Relaxed structures: Hg0.5625Mg0.4375Se0.1875Te0.8125/MgS0.3125Se0.125Te0.5625 on MgSe0.1875Te0.8125(001)

Each layer is strained to the substrate's lattice, and an alloy is one quasirandom cell.

Bulk Hg0.5625Mg0.4375Se0.1875Te0.8125, strained in its (001) plane (9 Hg, 7 Mg, 3 Se and 13 Te atoms), relaxed in r2SCAN+rVV10:
32
Lattice="8.9873 0 0 0 8.9873 0 0 0 12.9938" pbc="T T T"
Mg 4.498 4.642 0.694
Hg 0.024 8.932 0.684
Hg 0.032 4.554 0.775
Hg 4.493 8.891 0.791
Te 6.718 4.527 2.374
Te 2.31 4.597 2.416
Te 6.783 8.925 2.408
Te 2.218 8.896 2.453
Hg 6.732 2.238 4.021
Hg 2.26 2.258 3.983
Mg 2.096 6.725 4.183
Hg 6.814 6.709 4.153
Te 0.012 2.293 5.704
Te 4.488 2.257 5.744
Se 0.034 6.714 5.719
Te 4.441 6.73 5.694
Mg 0.025 4.641 7.252
Hg 0.024 8.961 7.309
Mg 4.465 8.959 7.308
Mg 4.464 4.524 7.359
Te 6.764 4.522 8.888
Te 6.711 8.926 8.936
Te 2.216 4.568 8.972
Te 2.284 8.893 9.011
Mg 2.271 2.247 10.462
Hg 6.711 2.24 10.546
Hg 6.746 6.704 10.672
Mg 2.245 6.715 10.768
Te 0.047 2.265 12.119
Se 0.032 6.724 12.137
Te 4.439 2.267 12.206
Se 4.45 6.703 12.16

Bulk MgS0.3125Se0.125Te0.5625, strained in its (001) plane (16 Mg, 5 S, 2 Se and 9 Te atoms), relaxed in r2SCAN+rVV10:
32
Lattice="8.9873 0 0 0 8.9873 0 0 0 11.4927" pbc="T T T"
Mg 0.206 0.031 0.461
Mg 0.14 4.488 0.509
Mg 4.266 0.199 0.642
Mg 4.352 4.299 0.693
Te 6.784 0.065 1.935
S 2.179 0.057 1.986
Te 6.793 4.433 1.988
Se 2.186 4.444 2.066
Mg 2.245 6.829 3.224
Mg 2.108 2.162 3.356
Mg 6.765 6.742 3.497
Mg 6.878 2.248 3.666
Se 0.095 2.267 4.989
Te 4.409 2.254 4.976
Te 0.096 6.729 5.002
Te 4.418 6.698 4.978
Mg 0.026 0.138 6.428
Mg 0.193 4.358 6.525
Mg 4.492 8.965 6.559
Mg 4.295 4.469 6.678
S 2.186 4.44 8.024
Te 6.789 4.437 8.022
Te 2.204 0.048 8.093
Te 6.799 0.056 8.1
Mg 2.053 6.548 9.338
Mg 2.222 2.437 9.512
Mg 6.939 6.714 9.602
Mg 6.744 2.277 9.78
S 0.093 2.292 10.809
S 4.388 2.281 10.788
S 0.102 6.713 10.839
Te 4.404 6.716 10.817

A superlattice of the two layers (15 Hg, 33 Mg, 6 S, 8 Se and 34 Te atoms), relaxed in r2SCAN:
96
Lattice="8.9873 0 0 0 8.9873 0 0 0 36.7841" pbc="T T T"
Hg 0.051 0.026 0.734
Hg 0.061 4.479 0.717
Mg 4.447 4.489 0.758
Hg 4.47 8.955 0.844
Te 6.737 4.469 2.344
Te 6.787 8.986 2.432
Te 2.268 4.565 2.451
Te 2.213 8.936 2.514
Hg 2.258 2.268 4.073
Hg 6.743 2.256 4.101
Hg 6.816 6.696 4.073
Mg 2.067 6.726 4.187
Te 4.441 6.725 5.649
Se 0.013 6.725 5.707
Te 0.014 2.316 5.775
Te 4.494 2.257 5.799
Mg 4.447 4.553 7.347
Mg 0.034 4.688 7.264
Mg 4.461 8.927 7.301
Hg 0.04 8.952 7.332
Te 6.755 4.525 8.853
Te 6.704 8.917 8.92
Te 2.218 4.572 8.978
Te 2.301 8.894 9.028
Hg 6.7 2.244 10.505
Mg 2.265 2.255 10.48
Hg 6.747 6.689 10.639
Mg 2.251 6.71 10.774
Te 0.024 2.275 12.105
Se 0.028 6.708 12.107
Se 4.463 6.693 12.139
Te 4.451 2.291 12.194
Hg 0.014 8.919 13.632
Mg 4.546 4.658 13.685
Hg 4.522 8.895 13.739
Hg 0.012 4.56 13.769
Te 2.327 4.611 15.358
Te 6.728 4.55 15.416
Te 2.229 8.881 15.363
Te 6.79 8.924 15.385
Hg 2.257 2.251 16.868
Hg 6.755 2.224 17.025
Mg 2.104 6.738 17.108
Hg 6.748 6.755 17.196
Te 0.071 2.231 18.649
Te 4.446 2.217 18.657
Se 0.085 6.773 18.68
Te 4.371 6.777 18.717
Mg 0.14 4.617 20.08
Mg 4.352 4.474 20.239
Mg 0.186 8.879 20.174
Mg 4.312 0.029 20.349
S 2.195 -0.001 21.65
Se 2.193 4.493 21.641
Te 6.786 4.489 21.567
Te 6.791 0.008 21.652
Mg 2.124 2.181 22.931
Mg 2.228 6.806 22.901
Mg 6.86 2.291 23.227
Mg 6.747 6.701 23.195
Se 0.09 2.277 24.541
Te 4.407 2.283 24.558
Te 4.4 6.703 24.636
Te 0.089 6.702 24.656
Mg 0.006 0.155 25.986
Mg 0.192 4.322 26.13
Mg 4.492 0.022 26.15
Mg 4.301 4.466 26.292
Te 2.186 0.052 27.649
S 2.187 4.426 27.6
Te 6.796 4.421 27.617
Te 6.801 0.066 27.678
Mg 2.052 6.546 28.873
Mg 2.232 2.428 29.062
Mg 6.95 6.716 29.164
Mg 6.763 2.27 29.378
S 0.116 2.289 30.346
S 4.389 2.286 30.311
Te 4.399 6.708 30.349
S 0.117 6.7 30.38
Mg 0.248 0.027 31.443
Mg 0.146 4.472 31.532
Mg 4.26 0.207 31.625
Mg 4.344 4.291 31.708
Te 6.795 0.085 32.837
S 2.195 0.071 32.973
Te 6.789 4.409 32.988
Se 2.189 4.422 33.078
Mg 2.265 6.834 34.139
Mg 2.096 2.147 34.382
Mg 6.71 6.785 34.38
Mg 6.893 2.192 34.635
Te 0.058 6.765 35.835
Te 4.434 2.237 35.94
Te 4.419 6.719 35.893
Se 0.075 2.228 35.962
